Relaxed point defects in Bi2SO6 (C2/c)

Each is one defect in a periodic cell, named by the atoms that it adds and removes. Nearby atoms may have rearranged, and its site needn't be the most stable one. Unless it was free, the lattice is the bulk crystal's, which may come from another functional.

One interstitial Mg atom (Bi20MgO60S10, charge +2), loosely relaxed in r2SCAN:
91
Lattice="-7.113 6.3447 -0.0124 -4.7533 -6.3447 -7.8554 -2.3596 -8.4596 7.843" pbc="T T T"
O -5.15 -5.312 -7.04
O -8.73 -2.089 -6.86
O -6.564 -3.58 -6.166
S -5.388 -4.421 -5.881
O -11.318 -1.48 -5.581
O -9.224 0.078 -4.92
O -9.213 -4.128 -4.832
O -5.68 -5.271 -4.7
O -12.698 -3.213 -4.672
Bi -8.194 -2.123 -4.617
Bi -8.152 -6.425 -4.522
Bi -3.831 -6.253 -3.361
Bi -3.722 -2.054 -3.325
Bi -10.866 -4.203 -3.206
O -6.248 -3.061 -3.179
O -6.361 1.079 -3.16
O -6.256 -7.397 -3.103
O -9.886 -2.155 -2.965
O -9.816 2.037 -3.037
O -9.872 -6.549 -2.912
O -7.769 3.589 -2.285
O -7.643 -4.795 -2.217
O -7.754 -0.604 -2.215
O -7.757 -8.988 -2.125
S -6.539 -12.509 -1.962
S -6.421 -3.953 -2.047
S -6.557 0.244 -1.961
S -6.507 -8.236 -1.906
O -5.226 -4.741 -1.786
O -5.342 -9.112 -1.663
O -12.477 -7.007 -1.697
O -5.346 -0.551 -1.704
O -3.295 -6.268 -1.007
O -10.492 -8.697 -0.949
O -10.226 -4.409 -0.923
O -3.231 -2.153 -0.946
O -6.795 -11.644 -0.786
O -6.737 -3.16 -0.808
Bi -9.374 -1.697 -0.767
O -6.824 1.104 -0.793
O -6.683 -7.342 -0.742
Bi -2.186 -4.108 -0.65
Bi -9.316 -10.689 -0.629
Bi -9.504 -6.831 -0.64
Bi -2.177 0.021 -0.634
Mg -8.373 -4.239 -0.373
Bi -12.015 -4.282 0.589
Bi -12.225 -8.591 0.678
Bi -4.857 -2.081 0.692
Bi -4.982 2.046 0.729
O -7.322 -9.546 0.792
Bi -4.965 -6.365 0.759
O -7.455 -1.066 0.773
O -7.456 3.156 0.829
O -3.882 -8.292 0.923
O -11.093 -6.387 0.878
O -7.354 -5.352 0.904
O -3.825 -4.06 1.011
O -3.865 0.077 1.025
O -8.881 -7.929 1.632
O -8.809 -3.677 1.623
O -8.921 0.576 1.712
O -1.839 -1.553 1.757
S -7.638 -8.682 1.94
S -7.707 -0.224 1.964
S -7.738 3.998 2.01
S -7.655 -4.492 2.1
O -6.531 -12.101 2.235
O -6.496 -7.784 2.226
O -6.52 0.604 2.249
O -6.477 -3.677 2.392
O -4.42 -10.451 2.9
O -4.424 -6.24 3.011
O -4.44 -2.032 2.998
O -7.885 -9.509 3.135
O -7.935 -1.115 3.127
O -8.008 -5.337 3.222
Bi -3.38 -8.45 3.268
Bi -10.534 -6.408 3.257
Bi -3.346 -4.268 3.3
Bi -6.182 -2.165 4.509
Bi -6.094 -6.353 4.652
O -8.692 -3.164 4.687
O -8.625 1.043 4.711
O -5.036 -8.543 4.867
O -5.037 -4.383 4.959
O -2.998 -6.962 5.614
S -8.946 -4.037 5.855
O -7.743 -4.825 6.16
O -5.597 -6.428 6.927
O -9.26 -3.181 7.026

One interstitial Mg atom (Bi20MgO60S10), loosely relaxed in r2SCAN:
91
Lattice="-7.113 6.3447 -0.0124 -4.7533 -6.3447 -7.8554 -2.3596 -8.4596 7.843" pbc="T T T"
O -5.149 -5.282 -7.173
O -8.767 -2.126 -7.001
O -6.496 -3.409 -6.433
S -5.467 -4.389 -6.045
O -11.257 -1.354 -5.584
O -9.151 -4.429 -5.088
O -6.05 -5.201 -4.967
O -9.066 0.067 -4.909
Bi -8.057 -2.099 -4.767
O -12.464 -3.223 -4.651
Bi -8.083 -6.437 -4.591
Bi -3.884 -5.957 -3.613
Bi -10.735 -4.428 -3.383
O -9.634 -2.595 -3.401
Bi -3.779 -2.116 -3.263
O -6.316 -3.112 -3.22
O -6.075 -7.354 -3.149
O -6.381 1.048 -3.121
O -9.775 -6.515 -2.916
O -9.707 2.079 -2.883
O -7.672 -4.929 -2.386
O -7.812 -0.72 -2.391
O -7.709 3.713 -2.26
O -7.531 -8.993 -2.188
S -6.55 -4.028 -2.093
S -6.503 -12.474 -1.953
S -6.679 0.158 -1.984
S -6.335 -8.169 -1.947
O -5.301 -4.741 -1.795
O -5.125 -9.015 -1.672
O -5.471 -0.613 -1.66
O -12.415 -6.931 -1.635
Bi -9.943 -1.417 -1.544
O -3.356 -2.158 -0.96
O -10.386 -8.57 -0.941
O -6.899 -3.213 -0.897
O -6.806 -11.589 -0.807
O -6.552 -7.295 -0.787
O -10.086 -4.346 -0.785
O -7.072 0.948 -0.812
Bi -9.264 -10.567 -0.664
Bi -2.117 -0.065 -0.695
Bi -9.309 -6.459 -0.616
Bi -2.174 -4.077 -0.487
O -3.226 -5.944 -0.4
Mg -8.617 -3.196 0.069
Bi -12.061 -8.467 0.606
Bi -11.949 -4.19 0.633
Bi -4.906 1.98 0.588
Bi -4.92 -2.04 0.698
O -7.253 -9.454 0.819
O -7.608 -5.16 0.846
O -7.887 -1.334 0.756
O -10.965 -6.29 0.946
Bi -4.921 -6.269 0.902
O -3.731 -0.073 0.918
O -7.073 3.099 0.899
O -4.01 -8.327 1.133
O -3.864 -3.944 1.142
O -8.877 -7.915 1.662
O -1.705 -1.78 1.651
O -8.731 0.704 1.777
S -7.768 -0.386 1.889
O -6.377 0.133 1.942
S -7.631 -8.643 1.989
O -8.958 -3.653 1.992
S -7.524 3.964 2.007
O -6.591 -12.195 2.25
S -7.749 -4.514 2.173
O -6.54 -7.731 2.358
O -6.549 -3.729 2.443
O -4.476 -10.49 2.951
O -4.45 -2.073 3.003
O -7.9 -9.535 3.138
O -4.309 -6.191 3.097
O -8.001 -1.144 3.141
O -7.992 -5.479 3.227
Bi -3.407 -8.473 3.293
Bi -10.468 -6.38 3.286
Bi -3.293 -4.143 3.338
Bi -6.13 -2.113 4.585
Bi -6.03 -6.345 4.67
O -8.459 -3.2 4.745
O -8.57 1.053 4.717
O -5.135 -8.566 4.89
O -5.015 -4.291 4.942
O -2.913 -6.987 5.612
S -8.809 -4.055 5.89
O -7.699 -4.985 6.171
O -5.443 -6.47 6.88
O -9.029 -3.198 7.077

One interstitial Mg atom (Bi20MgO60S10, charge +1, atomic moments summing to 0.8 μB), relaxed in r2SCAN:
91
Lattice="-7.113 6.3447 -0.0124 -4.7533 -6.3447 -7.8554 -2.3596 -8.4596 7.843" pbc="T T T"
O -8.664 -2.481 -7.289
O -5.24 -5.286 -7.068
O -6.599 -3.609 -6.033
S -5.46 -4.484 -5.817
O -11.17 -1.454 -5.61
O -9.216 -4.127 -4.92
O -5.665 -5.377 -4.688
O -12.547 -3.175 -4.689
O -9.163 0.242 -4.646
Bi -8.152 -6.42 -4.542
Bi -8.069 -2.213 -4.464
Bi -10.814 -4.16 -3.312
Bi -3.767 -2.033 -3.303
O -6.379 -7.405 -3.174
Bi -10.826 0.047 -3.208
O -6.421 1.095 -3.224
O -6.133 -3.185 -3.11
O -9.821 -2.166 -2.964
O -9.796 -6.494 -2.906
O -2.73 -4.196 -2.906
O -7.692 -9.196 -2.283
O -7.723 -4.768 -2.26
O -7.676 -0.749 -2.318
O -7.8 3.747 -2.174
S -6.482 -12.436 -2.115
S -6.601 -8.252 -1.984
S -6.606 0.232 -2.044
S -6.494 -4.021 -1.942
O -5.331 -8.949 -1.665
O -12.475 -6.986 -1.723
O -5.332 -0.433 -1.72
O -5.357 -4.897 -1.617
O -10.254 -8.682 -0.96
O -3.357 -2.159 -0.993
O -10.221 0.018 -0.969
O -6.696 -11.624 -0.868
O -10.275 -4.192 -0.915
O -7.012 1.065 -0.898
Bi -9.254 -10.687 -0.824
O -6.954 -7.397 -0.838
O -6.752 -3.126 -0.792
Bi -2.173 -4.134 -0.686
Bi -9.172 -2.01 -0.684
Bi -2.228 -0.1 -0.685
Bi -9.327 -6.285 -0.62
Mg -12.925 -6.601 0.326
Bi -4.78 -10.177 0.618
Bi -4.936 -6.275 0.634
Bi -4.956 1.922 0.567
O -7.596 -9.575 0.736
Bi -4.972 -2.125 0.683
O -7.42 -5.276 0.765
O -7.415 -1.058 0.816
O -7.263 3.133 0.817
Bi -11.658 -8.964 0.942
O -3.764 -8.251 0.941
O -11.111 -6.115 0.885
O -3.951 -4.145 0.968
O -3.801 -0.016 0.965
O -8.95 -7.798 1.645
O -8.895 -3.602 1.657
O -1.695 -1.597 1.687
O -8.859 0.63 1.72
S -7.785 -8.683 1.892
S -7.706 -4.424 1.947
S -7.689 -0.213 2.006
S -7.575 4.001 1.963
O -6.542 -7.916 2.121
O -6.534 -12.201 2.175
O -6.517 -3.605 2.244
O -6.472 0.562 2.306
O -4.418 -10.372 2.902
O -4.456 -6.231 2.883
O -4.412 -2.065 2.996
O -8.041 -9.509 3.094
O -7.983 -5.299 3.1
Bi -3.405 -4.247 3.21
O -7.968 -1.095 3.157
Bi -10.524 -6.256 3.262
Bi -10.429 -2.091 3.309
Bi -6.164 -6.39 4.531
Bi -6.1 -2.136 4.637
O -8.49 1.132 4.631
O -8.642 -3.142 4.708
O -5.033 -8.553 4.836
O -5.104 -4.391 4.813
O -2.956 -6.831 5.448
S -8.867 -4.011 5.893
O -7.753 -4.961 6.023
O -5.621 -6.627 6.766
O -8.952 -3.168 7.091

One interstitial Cu atom (Bi20CuO60S10, charge +1), loosely relaxed in r2SCAN:
91
Lattice="-7.113 6.3447 -0.0124 -4.7533 -6.3447 -7.8554 -2.3596 -8.4596 7.843" pbc="T T T"
O -5.119 -5.294 -7.05
O -8.656 -2.011 -6.902
O -6.599 -3.624 -6.17
S -5.397 -4.423 -5.898
O -11.284 -1.49 -5.591
O -9.159 -4.108 -4.885
O -9.237 0.146 -4.899
O -5.637 -9.515 -4.706
O -5.614 -5.26 -4.703
Bi -8.136 -6.387 -4.572
Bi -8.133 -2.137 -4.609
Bi -3.815 -6.219 -3.321
Bi -10.893 -4.162 -3.304
Bi -3.779 -2.064 -3.264
O -6.392 -3.136 -3.15
O -6.284 -7.367 -3.139
O -6.206 1.127 -3.135
O -9.814 -6.529 -2.986
O -2.74 -4.259 -3.018
O -9.807 -2.175 -2.963
O -7.706 -0.509 -2.293
O -7.719 3.609 -2.257
O -7.737 -9.036 -2.22
O -7.773 -4.853 -2.196
S -6.548 -12.503 -1.99
S -6.52 -8.239 -1.966
S -6.59 -4.004 -1.966
S -6.475 0.283 -1.97
O -5.331 -9.076 -1.721
O -12.505 -7.012 -1.709
O -5.361 -4.783 -1.728
O -5.329 -0.588 -1.681
O -10.578 -4.636 -1.09
O -10.403 -8.562 -0.978
O -3.235 -2.172 -0.966
O -10.332 0.076 -1.026
O -6.829 -11.652 -0.797
O -6.745 -7.385 -0.779
Bi -9.358 -6.557 -0.778
O -6.824 -3.132 -0.791
Bi -9.126 -1.69 -0.839
O -6.763 1.113 -0.79
Bi -9.334 -10.583 -0.669
Bi -2.17 -4.121 -0.656
Bi -2.199 0.015 -0.644
Cu -9.622 -3.972 0.309
Bi -5.173 -10.727 0.688
Bi -12.127 -8.511 0.658
Bi -4.885 -6.404 0.687
Bi -4.902 -2.122 0.66
Bi -4.927 2.091 0.683
O -7.521 -9.537 0.78
O -7.386 -1.025 0.791
O -7.449 3.178 0.798
O -7.34 -5.294 0.873
O -11.133 -6.308 0.978
O -3.829 -4.095 0.97
O -10.878 -1.943 0.967
O -3.899 0.082 0.971
O -8.901 -7.804 1.685
O -1.799 -1.482 1.693
O -8.887 0.622 1.683
O -8.745 -3.618 1.88
S -7.727 -8.654 1.956
S -7.688 -0.179 1.976
S -7.725 4.037 1.967
S -7.525 -4.485 2.071
O -6.573 -12.028 2.21
O -6.496 -7.881 2.201
O -6.362 -3.623 2.315
O -6.506 0.649 2.276
O -4.47 -10.476 2.945
O -4.423 -6.235 2.968
O -4.398 -2.022 2.955
O -7.991 -9.506 3.133
O -7.948 -1.069 3.125
Bi -10.544 -6.355 3.225
O -7.782 -5.326 3.237
Bi -3.394 -8.464 3.261
Bi -3.357 -4.242 3.26
Bi -6.139 -2.149 4.517
Bi -6.067 -6.333 4.626
O -8.63 -3.163 4.704
O -8.61 1.075 4.714
O -5.06 -8.58 4.894
O -5.067 -4.316 4.895
O -3.016 -6.929 5.568
S -8.898 -4.015 5.88
O -7.695 -4.809 6.192
O -5.588 -6.426 6.937
O -9.204 -3.147 7.041

One interstitial Cu atom (Bi20CuO60S10, charge +3), loosely relaxed in r2SCAN:
91
Lattice="-7.113 6.3447 -0.0124 -4.7533 -6.3447 -7.8554 -2.3596 -8.4596 7.843" pbc="T T T"
O -5.193 -5.31 -7.105
O -8.778 -1.999 -6.857
O -6.665 -3.668 -6.157
S -5.441 -4.447 -5.936
O -11.276 -1.421 -5.638
O -9.228 -4.135 -4.877
O -9.133 0.119 -4.877
O -5.545 -5.265 -4.728
O -12.564 -3.213 -4.697
Bi -8.092 -6.393 -4.605
Bi -8.162 -2.135 -4.596
Bi -10.837 -4.206 -3.362
Bi -10.849 0.045 -3.292
Bi -3.792 -2.095 -3.179
O -6.199 -7.462 -3.127
O -6.118 -3.172 -3.094
O -6.173 1.098 -3.143
O -9.784 -6.421 -2.956
O -2.698 -4.27 -2.975
O -9.846 -2.209 -2.974
O -7.845 -8.997 -2.27
O -7.666 -4.807 -2.271
O -7.643 -0.602 -2.317
O -7.632 3.648 -2.21
S -6.638 -12.479 -2.047
S -6.599 -8.274 -1.971
S -6.451 0.204 -2.003
S -6.451 -4.044 -1.945
O -5.257 -0.634 -1.735
O -5.499 -9.233 -1.625
O -12.497 -6.729 -1.618
O -5.298 -4.923 -1.643
O -3.27 -2.253 -1.022
O -10.246 -0.055 -1.014
O -7.172 -11.619 -0.911
O -10.462 -8.5 -0.94
O -6.792 -7.41 -0.788
O -10.075 -4.244 -0.772
O -6.707 -3.181 -0.769
Bi -9.123 -2.026 -0.752
O -6.721 1.024 -0.806
Bi -9.553 -10.563 -0.734
Bi -9.215 -6.374 -0.722
Bi -2.204 -0.005 -0.657
Bi -9.266 2.134 -0.698
Bi -5.814 -10.535 0.442
Bi -4.841 -6.305 0.583
O -7.794 -9.519 0.736
Bi -12.131 -8.534 0.68
Bi -4.937 -2.159 0.659
Bi -4.978 2.017 0.668
O -7.158 -5.352 0.831
O -7.281 -1.067 0.842
O -7.363 3.154 0.795
O -3.891 -4.224 0.878
O -10.767 -2.233 0.902
O -10.805 -5.966 0.997
Cu -10.471 -4.137 1.046
O -3.875 0.06 0.973
O -8.881 -7.684 1.738
O -8.547 -3.568 1.674
O -1.803 -1.624 1.731
O -8.855 0.553 1.66
S -7.817 -8.642 1.993
S -7.439 -4.475 1.989
S -7.635 -0.2 1.984
S -7.653 4.001 1.966
O -6.606 -12.005 2.068
O -6.476 -8.076 2.137
O -6.238 -3.676 2.307
O -6.48 0.68 2.284
O -11.262 -4.098 2.746
O -4.388 -6.273 2.912
O -4.413 -1.964 2.959
O -8.111 -9.53 3.114
O -7.803 -5.309 3.149
Bi -3.421 -4.251 3.233
O -7.873 -1.046 3.178
Bi -10.426 -6.363 3.31
Bi -10.415 -2.055 3.325
Bi -6.082 -2.066 4.539
Bi -6.1 -6.36 4.56
O -1.673 -5.256 4.658
O -8.542 -3.136 4.725
O -4.998 -8.631 4.844
O -5.075 -4.363 4.828
O -2.961 -7.09 5.543
S -8.785 -4.008 5.891
O -7.591 -4.842 6.153
O -5.621 -6.526 6.856
O -9.021 -3.152 7.085

One interstitial Cu atom (Bi20CuO60S10, charge -1), relaxed in r2SCAN:
91
Lattice="-7.113 6.3447 -0.0124 -4.7533 -6.3447 -7.8554 -2.3596 -8.4596 7.843" pbc="T T T"
O -5.33 -5.321 -7.165
O -8.573 -2.079 -6.881
O -6.488 -3.493 -6.158
S -5.42 -4.48 -5.962
O -11.316 -1.6 -5.643
O -9.195 -4.088 -4.908
O -5.698 -5.311 -4.784
O -5.745 -9.536 -4.716
Bi -8.139 -6.322 -4.569
Bi -8.124 -2.051 -4.608
O -9.044 0.045 -4.573
Bi -10.853 -4.18 -3.289
Bi -3.729 -2.094 -3.268
Bi -10.858 -0.004 -3.27
O -6.364 -7.347 -3.167
O -6.071 -3.144 -3.097
O -6.263 1.035 -3.106
O -9.794 -6.346 -2.967
O -2.821 -4.321 -2.976
O -9.79 -2.206 -2.976
O -7.995 3.503 -2.402
O -7.659 -9.146 -2.268
O -7.67 -4.721 -2.277
O -7.627 -0.714 -2.196
S -6.542 -12.451 -2.001
S -6.538 -8.235 -2.002
S -6.433 -3.994 -1.951
S -6.5 0.185 -1.918
O -12.403 -6.851 -1.772
O -5.283 -8.964 -1.747
O -5.319 -4.902 -1.625
O -5.257 -0.56 -1.626
O -9.95 -8.325 -0.989
O -10.327 -4.198 -1.03
O -3.3 -2.25 -0.956
O -10.323 -0.125 -1.024
O -7.198 5.145 -0.906
O -6.814 -11.614 -0.818
O -6.821 -7.397 -0.814
O -6.69 -3.131 -0.772
O -6.829 1.039 -0.768
Bi -2.257 -4.236 -0.672
Bi -9.245 -2.097 -0.712
Bi -9.204 -10.602 -0.644
Bi -9.195 -6.23 -0.611
Bi -2.297 0.026 -0.63
Bi -12.011 -8.896 -0.186
Bi -11.94 -4.128 0.624
Bi -4.925 -6.381 0.652
Bi -4.946 -2.142 0.687
Bi -4.973 2.125 0.71
O -7.483 -9.51 0.776
O -7.25 -5.279 0.841
O -7.37 -1.101 0.849
O -7.56 3.084 0.792
O -3.828 -8.389 0.928
O -3.921 -4.176 0.945
O -10.745 -5.934 1.007
O -3.949 0.143 0.995
O -8.79 -3.622 1.649
O -8.843 -7.778 1.743
Cu -12.115 -7.352 1.706
O -1.842 -1.5 1.652
O -8.933 0.502 1.7
S -7.787 3.988 1.945
S -7.681 -8.652 1.96
S -7.608 -4.416 1.99
S -7.691 -0.238 2.004
O -6.47 -12.257 2.104
O -6.444 -7.879 2.201
O -6.44 -3.582 2.332
O -6.55 0.658 2.27
O -4.405 -10.42 2.948
O -4.46 -6.237 2.958
O -4.377 -2.005 3.016
O -7.92 -9.519 3.132
O -7.91 -5.294 3.143
O -7.906 -1.089 3.193
Bi -3.385 -8.431 3.279
Bi -3.378 -4.235 3.266
Bi -10.385 -6.298 3.366
Bi -6.1 -6.325 4.595
O -8.846 -3.261 4.646
O -1.583 -5.237 4.682
Bi -6.027 -2.08 4.665
O -5.063 -8.505 4.85
O -5.038 -4.337 4.914
O -2.939 -6.988 5.599
S -9.159 -4.142 5.78
O -8.033 -5.011 6.092
O -5.617 -6.378 6.897

One interstitial Cu atom (Bi20CuO60S10, atomic moments summing to 0.8 μB), loosely relaxed in r2SCAN:
91
Lattice="-7.113 6.3447 -0.0124 -4.7533 -6.3447 -7.8554 -2.3596 -8.4596 7.843" pbc="T T T"
O -5.285 -5.327 -7.147
O -8.564 -2.051 -6.889
O -6.565 -3.545 -6.19
S -5.464 -4.483 -5.954
O -11.274 -1.528 -5.715
O -9.177 -4.1 -4.881
O -5.737 -5.314 -4.778
O -5.604 -9.517 -4.707
Bi -8.139 -6.349 -4.561
Bi -8.108 -2.063 -4.584
O -9.046 0.065 -4.591
Bi -10.852 -4.168 -3.282
Bi -3.72 -2.104 -3.28
O -6.348 -7.377 -3.159
Bi -10.836 0.011 -3.239
O -6.157 -3.157 -3.112
O -6.222 1.056 -3.101
O -9.828 -6.428 -2.97
O -2.756 -4.305 -2.966
O -9.8 -2.194 -2.964
O -7.832 3.459 -2.404
O -7.689 -9.133 -2.24
O -7.7 -4.774 -2.244
O -7.629 -0.665 -2.191
S -6.528 -12.48 -1.988
S -6.539 -8.246 -1.986
S -6.474 -4.011 -1.953
S -6.477 0.201 -1.914
O -5.301 -9.007 -1.728
O -12.449 -6.974 -1.749
O -5.327 -4.884 -1.648
O -5.252 -0.573 -1.632
O -10.17 -8.507 -0.995
O -10.304 -4.245 -0.997
O -3.262 -2.243 -0.972
O -10.32 -0.101 -1.001
O -6.757 -11.633 -0.801
O -6.809 -7.401 -0.803
O -6.72 -3.141 -0.776
O -6.773 1.071 -0.765
Bi -9.181 -10.592 -0.676
Bi -2.231 -4.222 -0.659
Bi -9.247 -2.09 -0.703
Bi -2.296 0.028 -0.659
Bi -9.273 -6.296 -0.617
Bi -12.11 -8.896 0.053
Bi -4.939 -6.376 0.634
Bi -11.947 -4.124 0.614
Bi -4.936 -2.153 0.654
Bi -4.955 2.101 0.715
O -7.495 -9.521 0.767
O -7.376 -5.295 0.795
O -7.38 -1.078 0.814
O -7.511 3.107 0.778
O -3.836 -8.359 0.923
O -3.9 -4.162 0.948
O -10.826 -5.987 0.981
O -3.936 0.126 1.005
O -8.864 -7.788 1.717
O -8.838 -3.597 1.66
O -1.825 -1.529 1.684
O -8.91 0.539 1.698
S -7.697 -8.657 1.947
Cu -12.218 -7.212 1.883
S -7.733 4.005 1.934
S -7.658 -4.418 1.95
S -7.677 -0.221 1.981
O -6.555 -12.185 2.147
O -6.464 -7.881 2.195
O -6.461 -3.61 2.245
O -6.521 0.653 2.252
O -4.437 -6.221 2.937
O -4.381 -10.431 2.97
O -4.405 -2.028 2.993
O -7.946 -9.519 3.122
O -7.926 -5.278 3.131
O -7.892 -1.085 3.161
Bi -3.385 -8.433 3.273
Bi -3.352 -4.258 3.264
Bi -10.305 -6.289 3.379
Bi -6.082 -6.319 4.584
O -8.796 -3.203 4.63
Bi -6.035 -2.077 4.556
O -1.516 -5.271 4.701
O -5.061 -8.517 4.846
O -5.02 -4.351 4.883
O -2.979 -6.943 5.6
S -9.078 -4.081 5.772
O -7.876 -4.834 6.138
O -5.642 -6.394 6.88
O -9.57 -3.272 6.9

One interstitial Cu atom (Bi20CuO60S10, charge +2, atomic moments summing to 1 μB), loosely relaxed in r2SCAN:
91
Lattice="-7.113 6.3447 -0.0124 -4.7533 -6.3447 -7.8554 -2.3596 -8.4596 7.843" pbc="T T T"
O -5.157 -5.243 -7.085
O -8.586 -2.219 -6.858
O -6.616 -3.654 -6.06
S -5.46 -4.491 -5.813
O -11.236 -1.513 -5.659
O -9.114 0.052 -4.909
O -9.169 -4.16 -4.837
O -5.664 -5.417 -4.717
O -12.639 -3.191 -4.713
Bi -8.166 -6.425 -4.547
Bi -8.066 -2.204 -4.498
Bi -10.831 -4.175 -3.285
Bi -3.733 -2.036 -3.318
O -6.338 -7.413 -3.152
O -6.248 -3.216 -3.168
Bi -10.805 -0.003 -3.244
O -6.316 1.092 -3.19
O -9.786 -2.193 -2.963
O -9.766 1.999 -3.02
O -9.82 -6.479 -2.921
O -7.693 -0.646 -2.281
O -7.753 -9.117 -2.239
O -7.717 -4.86 -2.23
O -7.717 3.634 -2.245
S -6.571 -12.436 -2.077
S -6.594 -8.24 -1.959
S -6.51 -4.054 -1.974
S -6.52 0.219 -2.016
O -5.305 -0.572 -1.756
O -5.363 -9.013 -1.658
O -12.487 -6.878 -1.667
O -5.318 -4.874 -1.698
O -3.255 -2.205 -1.01
O -10.284 -0.047 -1.007
O -6.868 -11.572 -0.898
O -10.371 -8.64 -0.939
O -10.259 -4.213 -0.943
Bi -9.254 -10.568 -0.766
O -6.892 -7.372 -0.806
O -6.75 -3.16 -0.82
O -6.8 1.058 -0.834
Bi -9.3 -6.269 -0.666
Bi -9.168 -2.006 -0.69
Bi -2.265 -0.044 -0.695
Bi -9.269 2.166 -0.719
Cu -12.864 -6.446 0.462
Bi -4.781 -10.175 0.614
Bi -4.919 -6.273 0.627
Bi -4.954 -2.153 0.641
Bi -4.942 1.984 0.647
O -7.52 -9.57 0.745
Bi -11.979 -8.898 0.708
O -7.464 -5.287 0.767
O -7.36 -1.067 0.807
O -7.423 3.125 0.776
O -3.767 -8.244 0.943
O -11.074 -6.12 0.901
O -3.891 -4.157 0.921
O -3.886 0.036 0.95
O -8.917 -7.839 1.658
O -8.887 -3.581 1.681
O -1.774 -1.552 1.699
O -8.86 0.586 1.68
S -7.732 -8.684 1.911
S -7.712 -4.429 1.949
S -7.683 3.987 1.944
S -7.657 -0.206 1.978
O -6.556 -12.17 2.249
O -6.505 -7.899 2.152
O -6.495 -3.638 2.226
O -6.472 0.625 2.266
O -4.402 -10.385 2.932
O -4.436 -6.215 2.913
O -4.449 -2.045 2.962
O -7.975 -9.533 3.103
O -7.981 -5.293 3.118
O -7.906 -1.076 3.15
Bi -10.48 -6.379 3.222
Bi -3.377 -4.251 3.212
Bi -10.43 -2.087 3.293
Bi -6.136 -6.324 4.548
Bi -6.105 -2.132 4.575
O -8.623 1.089 4.612
O -8.64 -3.13 4.714
O -5.051 -4.357 4.846
O -5.055 -8.551 4.858
O -2.977 -6.947 5.507
S -8.877 -4.016 5.875
O -7.676 -4.833 6.13
O -5.64 -6.516 6.845
O -9.115 -3.168 7.07

One interstitial F atom (Bi20FO60S10, charge -1), loosely relaxed in r2SCAN:
91
Lattice="-7.113 6.3447 -0.0124 -4.7533 -6.3447 -7.8554 -2.3596 -8.4596 7.843" pbc="T T T"
O -5.208 -5.337 -7.093
O -8.633 -1.997 -6.874
O -6.551 -3.568 -6.192
S -5.435 -4.489 -5.902
O -11.244 -1.36 -5.653
O -9.094 -4.1 -4.87
O -9.133 0.09 -4.875
O -5.782 -5.345 -4.755
O -12.547 -3.109 -4.709
Bi -8.142 -6.433 -4.612
Bi -8.093 -2.137 -4.576
Bi -10.814 -4.181 -3.271
Bi -3.734 -2.152 -3.283
Bi -10.864 -0.008 -3.305
O -6.332 -7.405 -3.172
O -6.229 1.01 -3.165
O -6.29 -3.169 -3.135
O -9.809 -2.209 -2.974
O -9.774 -6.533 -2.945
O -9.765 1.952 -2.939
O -7.758 -9.093 -2.255
O -7.737 -4.844 -2.22
O -7.688 -0.593 -2.154
O -7.687 3.593 -2.238
S -6.602 -12.51 -2.037
S -6.546 -8.287 -2.005
S -6.536 -4.032 -1.959
S -6.462 0.192 -1.955
O -5.358 -9.131 -1.793
O -12.481 -6.896 -1.707
O -5.342 -4.858 -1.707
O -5.277 -0.654 -1.698
O -10.422 -0.17 -1.105
O -10.368 -8.548 -0.976
O -10.352 -4.396 -0.996
O -3.183 -2.291 -0.966
O -6.999 -11.679 -0.88
O -6.754 -7.444 -0.816
O -6.765 -3.167 -0.782
O -6.634 1.108 -0.807
Bi -9.299 -10.556 -0.681
Bi -9.284 -6.359 -0.688
Bi -2.138 -0.001 -0.703
Bi -9.25 2.11 -0.678
Bi -9.366 -2.074 -0.543
Bi -4.881 -6.438 0.641
Bi -12.113 -4.403 0.563
Bi -4.893 -2.198 0.626
Bi -12.021 -8.492 0.653
Bi -4.842 2.054 0.679
O -7.369 -9.575 0.789
O -4.175 -8.726 0.811
O -7.403 -5.323 0.77
O -7.284 -1.002 0.796
O -7.291 3.23 0.771
O -3.857 -4.227 0.909
O -3.76 0.068 0.891
O -10.903 -6.344 0.977
F -9.855 -0.634 1.279
O -8.883 -7.96 1.699
O -8.866 -3.638 1.658
O -1.765 -1.567 1.675
O -8.281 0.992 1.805
S -7.664 -4.458 1.934
S -7.616 4.064 1.941
S -7.653 -8.725 1.965
S -7.391 -0.133 1.988
O -6.507 -7.85 2.247
O -6.479 -3.626 2.208
O -6.542 -12.239 2.253
O -6.023 0.409 2.272
O -4.459 -10.577 2.904
O -4.389 -2.109 2.948
O -4.485 -6.251 2.985
O -7.87 -9.607 3.133
O -7.92 -5.314 3.11
Bi -10.533 -2.208 3.133
O -7.776 -0.978 3.144
Bi -10.445 -6.415 3.248
Bi -3.36 -4.303 3.253
Bi -6.091 -6.342 4.565
O -8.683 -3.167 4.619
Bi -6.099 -2.104 4.564
O -1.576 -5.272 4.675
O -5.073 -8.627 4.793
O -5.007 -4.366 4.872
O -2.966 -7.062 5.472
S -8.868 -4.003 5.824
O -7.641 -4.78 6.083
O -5.516 -6.443 6.866
O -9.108 -3.119 6.982
